Relaxed point defects in Mg2PI (P-3m1)

Each is one defect in a periodic cell, named by the atoms that it adds and removes. Nearby atoms may have rearranged, and its site needn't be the most stable one. Unless it was free, the lattice is the bulk crystal's, which may come from another functional.

S in place of one P atom (I14Mg28P13S, charge -1), loosely relaxed in r2SCAN+rVV10:
56
Lattice="2.0671 -10.7408 0 -8.2683 -7.1606 0 0 0 -13.4316" pbc="T T T"
Mg -4.197 -11.96 -12.516
Mg 0.001 -11.875 -12.525
Mg -2.026 -8.395 -12.523
Mg -6.188 -8.274 -12.519
Mg -4.179 -4.804 -12.526
Mg 0.051 -4.798 -12.532
Mg -6.169 -15.533 -12.076
P 0.009 -2.381 -11.75
P -2.064 -13.128 -11.749
P -4.135 -9.549 -11.749
P -2.057 -5.968 -11.747
P -6.213 -13.07 -11.54
P -0.051 -9.575 -11.544
P -6.105 -6.002 -11.486
Mg -2.066 -3.586 -10.262
Mg -6.202 -10.752 -10.19
Mg -2.062 -10.732 -10.189
Mg -4.134 -7.161 -10.156
Mg -4.05 -14.296 -10.097
Mg -0.06 -7.13 -10.12
Mg 0.017 -0.085 -10.092
I 0.004 -11.997 -8.472
I -0.049 -4.762 -8.474
I -4.081 -4.74 -8.452
I -6.199 -15.513 -8.426
I -4.071 -11.904 -8.446
I -6.204 -8.45 -8.424
I -2.125 -8.328 -8.447
I -6.193 -13.017 -5.156
I -0.105 -9.602 -5.156
I -6.12 -6.01 -5.145
I -2.123 -5.943 -4.962
I -2.034 -13.089 -4.934
I 0.003 -2.442 -4.945
I -4.146 -9.538 -4.821
Mg -4.125 -14.286 -3.492
Mg -0.038 -7.155 -3.505
Mg 0.006 -0.031 -3.486
Mg -6.207 -10.891 -3.207
Mg -1.949 -10.669 -3.204
Mg -4.26 -7.085 -3.198
Mg -2.073 -3.584 -3.219
S -6.227 -15.499 -2.625
P -4.245 -12.03 -1.712
P 0.041 -11.843 -1.734
P -1.943 -8.407 -1.715
P -6.236 -8.21 -1.716
P 0.062 -4.859 -1.737
P -4.239 -4.78 -1.733
Mg -2.076 -13.103 -0.974
Mg -4.141 -9.549 -0.988
Mg -2.083 -5.992 -0.98
Mg 0.028 -2.394 -0.977
Mg -6.193 -13.581 -0.847
Mg 0.396 -9.341 -0.844
Mg -6.593 -5.731 -0.843

S in place of one P atom (I28Mg56P27S, charge +1), relaxed in r2SCAN+rVV10:
112
Lattice="0 -14.3211 0 -14.4695 3.5803 0 -6.2012 -3.5803 -13.4316" pbc="T T T"
Mg -10.325 -15.522 -12.491
Mg -6.191 -15.499 -12.496
Mg -12.399 -11.953 -12.498
Mg -16.529 -11.931 -12.504
Mg -8.269 -11.932 -12.508
Mg -14.454 -8.361 -12.495
Mg -10.344 -8.36 -12.498
Mg -18.593 -8.347 -12.509
Mg -6.202 -8.35 -12.508
Mg -16.538 -4.761 -12.495
Mg -8.271 -4.758 -12.493
Mg -18.62 -1.181 -12.495
Mg -14.483 -1.203 -12.491
Mg -12.405 -4.773 -12.382
P -8.256 -16.7 -11.698
P -18.599 -13.119 -11.712
P -14.469 -13.138 -11.717
P -10.33 -13.137 -11.716
P -6.195 -13.115 -11.717
P -12.398 -9.563 -11.705
P -16.527 -9.543 -11.719
P -8.272 -9.544 -11.725
P -18.6 -5.96 -11.722
P -14.477 -5.971 -11.72
P -10.33 -5.971 -11.721
P -6.212 -5.963 -11.718
P -16.552 -2.38 -11.699
P -12.403 -2.38 -11.717
Mg -12.403 -14.313 -10.173
Mg -8.262 -14.313 -10.173
Mg -18.604 -10.737 -10.177
Mg -14.475 -10.743 -10.177
Mg -10.331 -10.742 -10.178
Mg -6.198 -10.745 -10.189
Mg -16.548 -7.164 -10.179
Mg -12.398 -7.189 -10.157
Mg -8.259 -7.164 -10.181
Mg -18.608 -3.578 -10.174
Mg -10.309 -3.562 -10.151
Mg -6.197 -3.572 -10.169
Mg -16.542 0.008 -10.173
Mg -14.501 -3.566 -10.149
I -6.202 -15.507 -8.493
I -16.542 -11.93 -8.496
I -12.408 -11.927 -8.503
I -8.266 -11.928 -8.501
I -4.139 -11.935 -8.498
I -10.328 -8.352 -8.498
I -6.202 -8.363 -8.51
I -14.472 -8.348 -8.504
I -16.545 -4.78 -8.493
I -12.403 -4.769 -8.519
I -8.266 -4.776 -8.492
I -4.138 -4.767 -8.494
I -14.47 -1.186 -8.496
I -10.337 -1.186 -8.49
I -10.412 -13.084 -5.025
I -8.265 -9.584 -4.963
I -4.119 -9.583 -4.963
I -16.459 -9.503 -5.033
I -12.394 -9.519 -4.97
I -6.198 -6.065 -5.024
I -10.311 -5.958 -4.959
I -14.448 -5.941 -4.961
I -16.546 -2.383 -4.959
I -12.391 -2.367 -4.96
I -14.504 1.215 -4.96
I -6.201 -13.184 -4.864
I -8.23 -2.362 -4.866
I -4.185 -2.361 -4.864
Mg -3.928 -14.201 -3.353
Mg -6.205 -3.818 -3.355
Mg -14.44 -10.714 -3.279
Mg -10.359 -10.72 -3.278
Mg -6.194 -10.729 -3.27
Mg -2.027 -10.719 -3.279
Mg -8.272 -7.201 -3.279
Mg -4.121 -7.2 -3.281
Mg -12.391 -7.143 -3.276
Mg -14.463 -3.566 -3.28
Mg -10.357 -3.588 -3.272
Mg -2.056 -3.59 -3.273
Mg -12.439 0.019 -3.281
Mg -8.471 0.116 -3.35
P -8.278 -11.964 -1.742
P -4.127 -11.963 -1.743
P -10.324 -8.353 -1.742
P -6.197 -8.372 -1.744
P -2.067 -8.353 -1.745
P -14.464 -8.341 -1.743
P -12.387 -4.762 -1.742
P -8.236 -4.769 -1.745
P -4.159 -4.768 -1.748
P -14.473 -1.184 -1.743
P -10.318 -1.171 -1.745
P -2.089 -1.168 -1.744
P -12.413 2.398 -1.743
S -6.205 -1.193 -1.552
Mg -2.074 -5.963 -0.952
Mg -6.201 -13.112 -0.928
Mg -2.044 -13.112 -0.915
Mg -8.267 -9.564 -0.944
Mg -4.126 -9.563 -0.945
Mg -12.398 -9.535 -0.941
Mg -14.46 -5.953 -0.946
Mg -10.319 -5.963 -0.949
Mg -6.197 -5.997 -0.921
Mg -12.397 -2.373 -0.95
Mg -8.284 -2.396 -0.931
Mg -4.123 -2.393 -0.933
Mg -14.483 1.206 -0.947
Mg -10.361 1.207 -0.917

S in place of one P atom (I28Mg56P27S, atomic moments summing to 0.2 μB), relaxed in r2SCAN+rVV10:
112
Lattice="0 -14.3211 0 -14.4695 3.5803 0 -6.2012 -3.5803 -13.4316" pbc="T T T"
Mg -10.321 -15.513 -12.49
Mg -6.187 -15.499 -12.492
Mg -12.395 -11.955 -12.499
Mg -16.524 -11.929 -12.504
Mg -8.267 -11.925 -12.506
Mg -14.454 -8.355 -12.491
Mg -10.339 -8.358 -12.495
Mg -18.593 -8.342 -12.504
Mg -6.199 -8.343 -12.505
Mg -16.532 -4.757 -12.497
Mg -8.272 -4.759 -12.497
Mg -18.617 -1.178 -12.494
Mg -14.479 -1.193 -12.489
Mg -12.4 -4.763 -12.397
P -8.253 -16.697 -11.692
P -18.593 -13.114 -11.705
P -14.465 -13.129 -11.708
P -10.325 -13.129 -11.708
P -6.195 -13.112 -11.711
P -12.395 -9.562 -11.696
P -16.528 -9.54 -11.71
P -8.264 -9.538 -11.712
P -18.596 -5.953 -11.714
P -14.471 -5.964 -11.719
P -10.331 -5.968 -11.72
P -6.209 -5.957 -11.712
P -16.547 -2.374 -11.693
P -12.397 -2.371 -11.708
Mg -12.4 -14.31 -10.178
Mg -8.262 -14.308 -10.179
Mg -18.602 -10.736 -10.18
Mg -14.478 -10.743 -10.181
Mg -10.331 -10.741 -10.183
Mg -6.203 -10.739 -10.191
Mg -16.549 -7.158 -10.186
Mg -12.401 -7.174 -10.168
Mg -8.262 -7.158 -10.188
Mg -18.608 -3.574 -10.182
Mg -14.492 -3.566 -10.162
Mg -10.323 -3.565 -10.163
Mg -6.199 -3.57 -10.179
Mg -16.541 0.014 -10.181
I -6.201 -15.505 -8.489
I -16.543 -11.932 -8.486
I -12.408 -11.92 -8.498
I -8.266 -11.922 -8.493
I -4.144 -11.927 -8.495
I -10.331 -8.353 -8.496
I -6.202 -8.354 -8.5
I -14.471 -8.347 -8.502
I -16.546 -4.772 -8.49
I -12.409 -4.769 -8.501
I -8.265 -4.764 -8.492
I -4.14 -4.759 -8.491
I -14.475 -1.178 -8.491
I -10.333 -1.183 -8.487
I -10.397 -13.074 -5.003
I -16.457 -9.493 -5.011
I -6.189 -6.066 -5.017
I -6.186 -13.179 -4.85
I -8.265 -9.565 -4.939
I -4.119 -9.561 -4.935
I -12.375 -9.518 -4.945
I -10.313 -5.952 -4.943
I -14.441 -5.93 -4.943
I -16.536 -2.371 -4.94
I -12.386 -2.369 -4.932
I -14.492 1.213 -4.933
I -8.217 -2.354 -4.836
I -4.169 -2.353 -4.843
Mg -3.925 -14.198 -3.317
Mg -14.44 -10.707 -3.255
Mg -2.025 -10.717 -3.253
Mg -12.385 -7.139 -3.25
Mg -6.192 -3.818 -3.32
Mg -12.418 0.024 -3.253
Mg -8.448 0.118 -3.306
Mg -10.347 -10.725 -3.248
Mg -6.192 -10.73 -3.246
Mg -8.265 -7.18 -3.247
Mg -4.12 -7.179 -3.246
Mg -14.462 -3.561 -3.249
Mg -10.347 -3.584 -3.243
Mg -2.05 -3.585 -3.245
P -8.283 -11.965 -1.732
P -4.122 -11.96 -1.733
P -6.201 -8.37 -1.737
P -14.463 -8.347 -1.732
P -10.327 -8.35 -1.734
P -2.068 -8.35 -1.735
P -12.391 -4.766 -1.733
P -8.234 -4.777 -1.732
P -4.165 -4.777 -1.737
P -14.474 -1.188 -1.733
P -10.325 -1.167 -1.734
P -2.084 -1.164 -1.737
P -12.414 2.395 -1.734
S -6.208 -1.177 -1.554
Mg -6.202 -13.095 -0.921
Mg -2.043 -13.11 -0.908
Mg -8.268 -9.569 -0.941
Mg -4.13 -9.564 -0.943
Mg -12.394 -9.54 -0.936
Mg -14.467 -5.958 -0.943
Mg -10.322 -5.959 -0.942
Mg -6.199 -5.998 -0.909
Mg -2.076 -5.957 -0.941
Mg -12.394 -2.375 -0.944
Mg -8.282 -2.399 -0.939
Mg -4.125 -2.4 -0.941
Mg -14.489 1.204 -0.944
Mg -10.363 1.21 -0.91

S in place of one P atom (I14Mg28P13S, atomic moments summing to 0.2 μB), relaxed in HSE06:
56
Lattice="2.0671 -10.7408 0 -8.2683 -7.1606 0 0 0 -13.4316" pbc="T T T"
Mg -4.115 -11.911 -12.518
Mg 0.03 -11.917 -12.502
Mg -6.206 -8.336 -12.515
Mg -2.075 -8.335 -12.516
Mg 0 -4.781 -12.504
Mg -4.131 -4.732 -12.509
Mg -6.192 -15.498 -12.415
P -6.182 -13.111 -11.723
P -2.046 -13.097 -11.702
P -4.134 -9.532 -11.719
P 0.002 -9.531 -11.721
P -6.185 -5.953 -11.724
P -2.074 -5.953 -11.705
P 0.014 -2.39 -11.699
Mg -4.111 -14.303 -10.189
Mg -6.186 -10.733 -10.206
Mg -2.063 -10.742 -10.2
Mg -8.252 -7.179 -10.181
Mg -4.126 -7.161 -10.206
Mg -0.012 -7.161 -10.19
Mg -2.055 -3.577 -10.191
I -6.192 -15.523 -8.536
I -4.132 -11.938 -8.526
I 0.013 -11.932 -8.526
I -6.191 -8.361 -8.52
I -2.06 -8.373 -8.526
I -4.131 -4.781 -8.531
I 0.022 -4.792 -8.534
I -1.994 -13.104 -4.957
I -2.131 -5.981 -4.963
I 0.017 -2.51 -4.974
I -4.133 -9.574 -4.9
I -6.187 -13.223 -4.814
I 0.063 -9.549 -4.835
I -6.247 -5.972 -4.829
Mg -3.944 -14.236 -3.277
Mg -0.158 -7.096 -3.267
Mg 0.004 -0.246 -3.308
Mg -6.188 -10.764 -3.217
Mg -2.067 -10.741 -3.22
Mg -4.133 -7.186 -3.224
Mg -2.057 -3.611 -3.223
P -4.117 -11.91 -1.735
P 0.048 -11.911 -1.737
P -6.242 -8.323 -1.736
P -2.067 -8.325 -1.737
P 0.006 -4.786 -1.733
P -4.12 -4.713 -1.741
S -6.202 -15.484 -1.568
Mg -4.147 -9.51 -0.958
Mg -6.166 -5.935 -0.957
Mg -6.177 -13.091 -0.947
Mg -2.031 -13.076 -0.93
Mg -0.013 -9.527 -0.95
Mg -2.082 -5.943 -0.931
Mg 0.009 -2.409 -0.921

S in place of one P atom (I14Mg28P13S, charge -1), relaxed in HSE06:
56
Lattice="2.0671 -10.7408 0 -8.2683 -7.1606 0 0 0 -13.4316" pbc="T T T"
Mg -4.199 -11.963 -12.519
Mg 0.004 -11.876 -12.527
Mg -2.025 -8.396 -12.524
Mg -6.19 -8.271 -12.522
Mg -4.18 -4.803 -12.531
Mg 0.05 -4.797 -12.534
Mg -6.17 -15.533 -12.062
P -2.061 -13.127 -11.759
P -4.138 -9.552 -11.76
P -2.058 -5.966 -11.758
P 0.009 -2.383 -11.759
P -6.214 -13.068 -11.536
P -0.052 -9.578 -11.543
P -6.102 -6.001 -11.485
Mg -2.063 -3.588 -10.277
Mg -6.203 -10.751 -10.202
Mg -2.063 -10.737 -10.204
Mg -4.128 -7.162 -10.168
Mg -4.045 -14.298 -10.112
Mg -0.064 -7.129 -10.133
Mg 0.018 -0.092 -10.109
I -6.196 -15.527 -8.473
I 0.01 -11.999 -8.506
I -4.069 -11.91 -8.494
I -6.204 -8.453 -8.464
I -2.12 -8.331 -8.469
I -0.058 -4.764 -8.5
I -4.067 -4.732 -8.473
I -6.199 -12.998 -5.143
I -0.112 -9.609 -5.137
I -6.107 -6.012 -5.121
I -2.017 -13.081 -4.907
I -2.134 -5.932 -4.915
I -0.008 -2.448 -4.912
I -4.144 -9.542 -4.767
Mg -4.128 -14.28 -3.479
Mg -8.261 -7.191 -3.474
Mg -0.045 -7.155 -3.493
Mg -6.21 -10.896 -3.194
Mg -1.939 -10.665 -3.188
Mg -4.269 -7.077 -3.184
Mg -2.07 -3.581 -3.193
S -6.232 -15.501 -2.631
P -4.262 -12.038 -1.702
P 0.044 -11.836 -1.724
P -1.934 -8.414 -1.708
P -6.237 -8.193 -1.708
P 0.069 -4.863 -1.73
P -4.245 -4.784 -1.728
Mg -2.078 -13.102 -0.98
Mg -4.145 -9.548 -0.998
Mg -2.082 -5.994 -0.983
Mg 0.032 -2.39 -0.98
Mg -6.196 -13.587 -0.834
Mg 0.398 -9.34 -0.833
Mg -6.597 -5.727 -0.831
